Relaxed surfaces of CaAl2O4 (Fd-3m)

Miller indices refer to the conventional cell with roughly a = 8.4 Å. A slab's termination, or an adsorbate's site, needn't be the most stable one. Unless it was free, the lattice is the bulk crystal's, which may come from another functional.

A (100) slab (24 Al, 12 Ca and 48 O atoms), relaxed in r2SCAN:
84
Lattice="8.4451 0 0 0 8.4451 0 0 0 27.6876" pbc="T T F"
Ca 7.737 0.581 7.496
O 1.382 3.44 7.729
O 7.639 6.905 7.873
O 1.352 0.436 8.135
O 6.658 4.523 8.385
Al 1.937 2.001 8.569
Al 8.348 3.928 8.551
Al 6.253 6.224 8.642
O 4.428 6.617 8.689
O 3.637 1.514 8.827
O 6.053 0.343 8.957
O 7.835 2.314 9.035
Al 4.377 8.378 9.007
Ca 5.457 2.837 9.246
Ca 0.968 7.027 9.23
O 0.537 4.788 9.987
O 1.615 2.485 10.398
O 6.206 6.459 10.495
Al 8.268 1.815 10.685
O 4.044 4.246 10.669
Al 2.16 4.348 10.719
Al 4.267 6.213 10.72
O 2.418 6.262 10.84
O 4.432 8.113 10.819
Al 6.344 8.403 10.795
O 8.291 8.443 10.81
O 6.357 1.907 11.054
Ca 3.077 1.206 11.517
Ca 7.465 5.091 11.604
O 8.32 1.902 12.546
O 2.249 4.358 12.55
O 4.136 5.957 12.617
O 6.607 0.078 12.685
Al 2.177 6.337 12.735
Al 4.258 4.111 12.82
Al 0.05 8.354 12.752
Al 6.318 2.029 12.861
O 0.203 6.422 12.89
O 2.005 8.276 12.897
O 4.329 2.183 13.021
O 6.171 3.96 12.971
Ca 1.102 3.079 13.829
Ca 5.234 7.357 13.816
O 1.997 6.437 14.65
O 6.211 2.174 14.749
O 0.22 8.283 14.661
O 4.357 3.979 14.766
Al 0.025 6.304 14.773
Al 2.111 8.363 14.844
Al 4.278 2.018 14.94
Al 6.287 4.152 14.882
O 6.501 6.045 14.946
O 3.941 0.058 15.064
O 2.319 1.915 15.141
O 8.295 4.287 15.068
Ca 7.619 1.116 16.103
Ca 3.059 5.161 16.088
O 8.359 6.242 16.575
O 4.24 1.768 16.833
O 6.41 4.344 16.821
Al 6.388 6.292 16.846
O 6.107 8.205 16.845
Al 8.228 4.346 16.948
O 2.244 0.124 17.026
Al 2.32 2.004 16.964
Al 4.203 8.366 16.956
O 4.448 6.427 17.162
O 0.45 2.555 17.256
O 2.758 3.628 17.687
Ca 5.003 3.226 18.426
Ca 0.812 7.162 18.4
O 0.285 4.781 18.601
O 6.793 6.57 18.677
Al 6.372 8.245 18.656
O 7.949 0.536 18.861
Al 4.201 6.377 19.017
O 4.613 8.192 18.978
Al 8.414 2.241 19.091
Al 1.892 4.275 19.108
O 2.5 5.96 19.26
O 6.85 2.831 19.512
O 4.896 5.002 19.787
O 1.398 2.807 19.941
Ca 7.015 4.892 20.153

A (100) slab (24 Al, 12 Ca and 48 O atoms), relaxed in r2SCAN with the first 28 atoms held:
84
Lattice="5.9716 0 0 0 11.9432 0 0 0 26.8042" pbc="T T F"
Ca 2.986 4.479 11.733
Ca 2.986 10.45 11.733
O 1.249 1.493 12.616
O 4.722 1.493 12.616
O 1.249 7.464 12.616
O 4.722 7.464 12.616
Al 0 0 12.788
Al 0 2.986 12.788
Al 0 5.972 12.788
Al 0 8.957 12.788
O 1.249 4.479 12.96
O 4.722 4.479 12.96
O 1.249 10.45 12.96
O 4.722 10.45 12.96
Ca 2.986 1.493 13.844
Ca 2.986 7.464 13.844
O 0 3.229 14.727
O 0 5.728 14.727
O 0 9.201 14.727
O 0 11.7 14.727
Al 1.493 4.479 14.899
Al 4.479 4.479 14.899
Al 1.493 10.45 14.899
Al 4.479 10.45 14.899
O 2.986 3.229 15.072
O 2.986 5.728 15.072
O 2.986 9.201 15.072
O 2.986 11.7 15.072
Ca 5.49 0.609 7.198
Ca 0.635 8.37 7.204
O 2.529 7.369 7.802
O 3.659 1.554 7.952
O 1.827 4.282 8.039
O 4.227 10.816 8.202
O 1.885 10.021 8.291
Al 3.116 3.139 8.549
O 4.217 4.575 8.469
Al 2.849 5.735 8.466
Al 3.324 8.928 8.551
Al 2.794 11.893 8.577
O 1.162 0.762 8.723
O 4.965 8.175 8.753
Ca 0.17 4.519 9.455
Ca 0.054 10.48 9.481
O 2.466 6.051 10.187
O 2.891 2.679 10.317
O 3.027 0.266 10.413
O 3.077 8.531 10.43
Al 1.327 1.391 10.595
Al 4.765 7.696 10.632
O 5.869 2.68 10.675
Al 4.445 1.445 10.844
O 5.882 6.275 10.763
Al 1.511 7.44 10.848
O 5.859 0.156 10.905
O 0.213 8.838 10.913
Ca 0.003 1.487 16.015
Ca 5.969 7.469 16.016
O 1.675 4.479 16.825
O 4.296 4.48 16.825
O 1.677 10.452 16.829
O 4.295 10.45 16.829
O 1.792 1.502 17.056
O 4.184 1.502 17.055
Al 2.987 3.04 17.053
Al 2.984 5.92 17.053
O 1.787 7.46 17.055
O 4.18 7.459 17.056
Al 2.984 9.009 17.053
Al 2.987 11.893 17.053
Ca 0 4.478 18.391
Ca 0 10.449 18.394
O 2.988 0.243 18.922
Al 1.553 1.501 18.887
Al 4.423 1.501 18.886
O 2.988 2.757 18.921
O 2.983 6.203 18.921
Al 1.548 7.459 18.887
Al 4.419 7.459 18.887
O 2.983 8.717 18.922
O 0.002 0.434 19.125
O 5.969 8.525 19.136
O 0.002 2.562 19.185
O 5.969 6.395 19.176

A (100) slab (24 Al, 12 Ca and 48 O atoms), relaxed in r2SCAN with the first 28 atoms held:
84
Lattice="5.9716 0 0 0 11.9432 0 0 0 26.8042" pbc="T T F"
Ca 2.986 4.479 11.733
Ca 2.986 10.45 11.733
O 1.249 1.493 12.616
O 4.722 1.493 12.616
O 1.249 7.464 12.616
O 4.722 7.464 12.616
Al 0 0 12.788
Al 0 2.986 12.788
Al 0 5.972 12.788
Al 0 8.957 12.788
O 1.249 4.479 12.96
O 4.722 4.479 12.96
O 1.249 10.45 12.96
O 4.722 10.45 12.96
Ca 2.986 1.493 13.844
Ca 2.986 7.464 13.844
O 0 3.229 14.727
O 0 5.728 14.727
O 0 9.201 14.727
O 0 11.7 14.727
Al 1.493 4.479 14.899
Al 4.479 4.479 14.899
Al 1.493 10.45 14.899
Al 4.479 10.45 14.899
O 2.986 3.229 15.072
O 2.986 5.728 15.072
O 2.986 9.201 15.072
O 2.986 11.7 15.072
Ca 5.49 0.606 7.196
Ca 0.637 8.371 7.202
O 2.528 7.37 7.805
O 3.661 1.55 7.956
O 1.829 4.282 8.044
O 4.223 10.808 8.208
O 1.881 10.023 8.294
Al 3.118 3.138 8.549
O 4.219 4.574 8.468
Al 2.851 5.736 8.467
Al 3.327 8.934 8.549
Al 2.79 11.89 8.577
O 1.159 0.764 8.726
O 4.966 8.173 8.755
Ca 0.17 4.519 9.455
Ca 0.052 10.479 9.484
O 2.47 6.051 10.19
O 2.897 2.679 10.319
O 3.024 0.266 10.415
O 3.077 8.533 10.432
Al 1.326 1.39 10.594
Al 4.766 7.696 10.63
O 5.872 2.681 10.678
Al 4.443 1.447 10.843
O 5.885 6.275 10.765
Al 1.513 7.441 10.847
O 5.857 0.156 10.907
O 0.213 8.839 10.916
Ca 0.003 1.479 16.016
Ca 5.968 7.479 16.016
O 1.675 4.478 16.821
O 4.297 4.479 16.821
O 4.292 10.449 16.835
O 1.68 10.451 16.835
Al 2.987 3.045 17.043
Al 2.984 5.912 17.043
O 1.793 1.523 17.057
O 4.183 1.524 17.056
O 1.788 7.433 17.055
O 4.178 7.433 17.056
Al 2.984 9 17.058
Al 2.987 11.9 17.058
Ca 0 4.479 18.371
Ca 0 10.451 18.394
O 2.988 0.266 18.929
Al 1.557 1.532 18.889
Al 4.42 1.532 18.888
O 2.988 2.781 18.917
O 2.983 6.176 18.917
Al 1.551 7.425 18.888
Al 4.415 7.425 18.889
O 2.983 8.691 18.929
O 0.002 0.464 19.025
O 5.969 8.493 19.021
O 0.002 2.58 19.286
O 5.969 6.377 19.288
